Relaxed crystal structures

ScNb4Se8 (P63/mmc), relaxed in r2SCAN+rVV10:
{"group": "P6_3/mmc", "cell": {"a": 6.968, "c": 13.323}, "sites": [["Sc", "2a", 0, 0, 0], ["Nb", "2b", 0, 0, 0.25], ["Nb", "6h", 0.4916, -0.0168, 0.25], ["Se", "4f", "1/3", "2/3", 0.1208], ["Se", "12k", 0.8304, 0.6608, 0.1265]]}

Nb4SiSe8 (P63mc), relaxed in r2SCAN+rVV10:
{"group": "P6_3mc", "cell": {"a": 6.945, "c": 13.01}, "sites": [["Si", "2a", 0, 0, 0.015], ["Nb", "2a", 0, 0, 0.2542], ["Nb", "6c", 0.4924, 0.5076, 0.2583], ["Se", "2b", "1/3", "2/3", 0.1262], ["Se", "2b", "1/3", "2/3", 0.3889], ["Se", "6c", 0.829, 0.171, 0.129], ["Se", "6c", 0.8346, 0.1654, 0.3837]]}

Nb4HSe8 (P63/mmc), relaxed in r2SCAN+rVV10:
{"group": "P6_3/mmc", "cell": {"a": 6.933, "c": 12.924}, "sites": [["Nb", "2b", 0, 0, 0.25], ["Nb", "6h", 0.5047, 0.0094, 0.25], ["Se", "4f", "1/3", "2/3", 0.1235], ["Se", "12k", 0.8358, 0.6716, 0.1187], ["H", "2d", "1/3", "2/3", 0.75]]}

Nb5Se8 (P63/mmc), relaxed in r2SCAN+rVV10:
{"group": "P6_3/mmc", "cell": {"a": 6.946, "c": 13.126}, "sites": [["Nb", "2a", 0, 0, 0], ["Nb", "2b", 0, 0, 0.25], ["Nb", "6h", 0.4931, -0.0138, 0.25], ["Se", "4f", "1/3", "2/3", 0.1194], ["Se", "12k", 0.8312, 0.6624, 0.1241]]}

LuNb4Se8 (P63/mmc), relaxed in r2SCAN+rVV10:
{"group": "P6_3/mmc", "cell": {"a": 6.98, "c": 13.766}, "sites": [["Lu", "2a", 0, 0, 0], ["Nb", "2b", 0, 0, 0.25], ["Nb", "6h", 0.4913, -0.0174, 0.25], ["Se", "4f", "1/3", "2/3", 0.1245], ["Se", "12k", 0.8297, 0.6594, 0.1308]]}

YNb4Se8 (P63/mmc), relaxed in r2SCAN+rVV10:
{"group": "P6_3/mmc", "cell": {"a": 6.982, "c": 14.129}, "sites": [["Y", "2a", 0, 0, 0], ["Nb", "2b", 0, 0, 0.25], ["Nb", "6h", 0.4914, -0.0172, 0.25], ["Se", "4f", "1/3", "2/3", 0.1276], ["Se", "12k", 0.8296, 0.6592, 0.1341]]}

HoNb4Se8 (P63/mmc), relaxed in r2SCAN+rVV10:
{"group": "P6_3/mmc", "cell": {"a": 6.981, "c": 14.007}, "sites": [["Ho", "2a", 0, 0, 0], ["Nb", "2b", 0, 0, 0.25], ["Nb", "6h", 0.4914, -0.0172, 0.25], ["Se", "4f", "1/3", "2/3", 0.1266], ["Se", "12k", 0.8296, 0.6592, 0.133]]}

GdNb4Se8 (P63/mmc), relaxed in r2SCAN:
{"group": "P6_3/mmc", "cell": {"a": 7.014, "c": 14.431}, "sites": [["Gd", "2a", 0, 0, 0], ["Nb", "2b", 0, 0, 0.25], ["Nb", "6h", 0.4915, -0.017, 0.25], ["Se", "4f", "1/3", "2/3", 0.1309], ["Se", "12k", 0.8304, 0.6608, 0.1365]]}

ErNb4Se8 (P63/mmc), relaxed in r2SCAN+rVV10:
{"group": "P6_3/mmc", "cell": {"a": 6.98, "c": 13.937}, "sites": [["Er", "2a", 0, 0, 0], ["Nb", "2b", 0, 0, 0.25], ["Nb", "6h", 0.4914, -0.0172, 0.25], ["Se", "4f", "1/3", "2/3", 0.126], ["Se", "12k", 0.8297, 0.6594, 0.1324]]}

ErNb4Se8 (P63/mmc), relaxed in r2SCAN+rVV10:
{"group": "P6_3/mmc", "cell": {"a": 7.001, "c": 13.699}, "sites": [["Er", "2a", 0, 0, 0], ["Nb", "2c", "1/3", "2/3", 0.25], ["Nb", "6h", 0.8273, 0.6546, 0.25], ["Se", "4f", "1/3", "2/3", 0.6258], ["Se", "12k", 0.1704, 0.3408, 0.13]]}

ErNb4Se8 (P-6m2), relaxed in r2SCAN+rVV10:
{"group": "P-6m2", "cell": {"a": 6.951, "c": 7.125}, "sites": [["Er", "1a", 0, 0, 0], ["Nb", "1b", 0, 0, 0.5], ["Nb", "3k", 0.4931, 0.5069, 0.5], ["Se", "2h", "1/3", "2/3", 0.2594], ["Se", "6n", 0.8312, 0.1688, 0.2687]]}
